Relaxed structures: P42/mnm CrO2(110) on Fm-3m Rh(100)

2 cells of CrO2(110) on 5 of Rh(100), with [1-10] along [01-3]; the film is strained by +2.9% and −3.7% in the plane and +0.4% along its normal. The learned potential PET-MAD placed the film on the substrate, for up to three pairs of terminations. DFT then relaxed up to 6 Å on each side of the interface, with the rest of the substrate held and the rest of the film rigid, and the same atoms of each slab alone.

The interface (16 Cr, 32 O and 35 Rh atoms), relaxed in r2SCAN+rVV10:
83
Lattice="2.6831 5.3662 0 -5.3662 2.6831 0 0 0 38.4" pbc="T T F"
Rh -5.361 2.68 6.826
Rh -2.678 2.68 6.826
Rh 0.005 2.68 6.826
Rh -2.678 5.363 6.826
Rh 0.005 5.363 6.826
Rh -1.34 1.339 8.634
Rh -4.023 4.022 8.634
Rh -1.34 4.022 8.634
Rh 1.343 4.022 8.634
Rh -1.34 6.706 8.634
Rh -5.366 2.683 10.527
Rh -2.683 2.683 10.527
Rh 0.001 2.683 10.527
Rh -2.683 5.366 10.527
Rh 0.001 5.366 10.527
Rh -1.342 1.342 12.421
Rh -4.025 4.025 12.421
Rh -1.342 4.025 12.421
Rh 1.342 4.025 12.421
Rh -1.342 6.708 12.421
Rh -2.675 2.679 14.315
Rh 0 2.683 14.329
Rh -2.691 5.37 14.315
Rh -0.003 5.37 14.314
Rh -2.68 8.045 14.314
Rh -1.371 1.306 16.235
Rh -4.025 4.001 16.172
Rh -1.341 4.048 16.172
Rh 1.37 4.06 16.234
Rh -1.342 6.707 16.218
Rh 0 2.683 17.882
Rh -2.698 2.643 18.056
Rh -2.67 5.404 18.055
Rh -0.015 5.378 18.194
Rh -2.668 8.037 18.19
O -2.676 4.023 19.534
O 0.006 2.679 19.734
O -4.867 3.026 20.424
O -0.491 5.022 20.416
O -2.165 1.724 20.749
O -3.192 6.324 20.744
Cr -1.338 6.708 20.848
Cr -1.333 3.353 20.886
Cr -4.022 4.693 20.883
Cr 1.345 5.365 20.854
O -2.675 4.028 22.034
O 0.008 2.689 22.065
O 1.342 5.362 22.669
O -1.342 6.7 22.664
O -1.865 2.305 23.921
O -4.551 3.642 23.912
Cr -2.681 4.024 23.943
O -0.814 4.409 23.912
O -3.498 5.744 23.917
Cr 0.006 6.044 23.93
Cr -2.686 7.37 23.93
Cr 0.003 2.683 23.95
O 1.343 5.365 25.131
O -1.34 6.707 25.131
O 0.002 2.682 25.79
O -2.681 4.024 25.79
O -2.152 1.729 27.025
O -4.835 3.071 27.025
Cr -1.34 3.353 27.025
Cr -4.023 4.694 27.025
O -0.528 4.977 27.025
Cr 1.343 5.365 27.025
O -3.211 6.318 27.025
Cr -1.34 6.707 27.025
O 0.002 2.682 28.261
O -2.681 4.024 28.261
O 1.343 5.365 28.919
O -1.34 6.707 28.919
O -1.869 2.294 30.154
Cr 0.002 2.682 30.154
O -4.552 3.635 30.154
Cr -2.681 4.024 30.154
O -0.81 4.412 30.154
O -3.493 5.754 30.154
Cr 0.002 6.036 30.154
Cr -2.681 7.378 30.154
O 1.343 5.365 31.39
O -1.34 6.707 31.39

The strained slab of P42/mnm CrO2(110) alone (16 Cr and 32 O atoms), relaxed in r2SCAN+rVV10:
48
Lattice="2.6831 5.3662 0 -5.3662 2.6831 0 0 0 25.6" pbc="T T F"
O -2.621 3.986 6.849
O -0.158 2.753 6.993
Cr -1.46 3.405 7.831
O -4.862 3.05 8.027
O -3.217 6.34 8.025
O -2.208 1.721 8.062
O -0.562 5.014 8.061
Cr -4.108 4.729 8.214
Cr 1.319 5.369 8.267
Cr -1.376 6.717 8.316
O -2.693 4.021 9.313
O 0.006 2.67 9.381
O 1.343 5.357 10.048
O -1.356 6.707 10.063
O -1.866 2.292 11.239
Cr 0.008 2.67 11.242
O -4.545 3.631 11.249
Cr -2.672 4.01 11.235
O -0.814 4.396 11.24
O -3.492 5.736 11.25
Cr 0.001 6.027 11.299
Cr -2.692 7.374 11.307
O 1.342 5.357 12.471
O -1.342 6.699 12.471
O 0 2.674 13.129
O -2.683 4.016 13.129
O -2.154 1.721 14.364
O -4.837 3.063 14.364
Cr -1.341 3.345 14.364
Cr -4.025 4.687 14.364
O -0.529 4.969 14.364
Cr 1.342 5.357 14.364
O -3.213 6.311 14.364
Cr -1.342 6.699 14.364
O 0 2.674 15.6
O -2.683 4.016 15.6
O 1.342 5.357 16.258
O -1.342 6.699 16.258
O -1.871 2.286 17.494
Cr 0 2.674 17.494
O -4.554 3.628 17.494
Cr -2.683 4.016 17.494
O -0.812 4.404 17.494
O -3.495 5.746 17.494
Cr 0 6.028 17.494
Cr -2.683 7.37 17.494
O 1.342 5.357 18.729
O -1.342 6.699 18.729
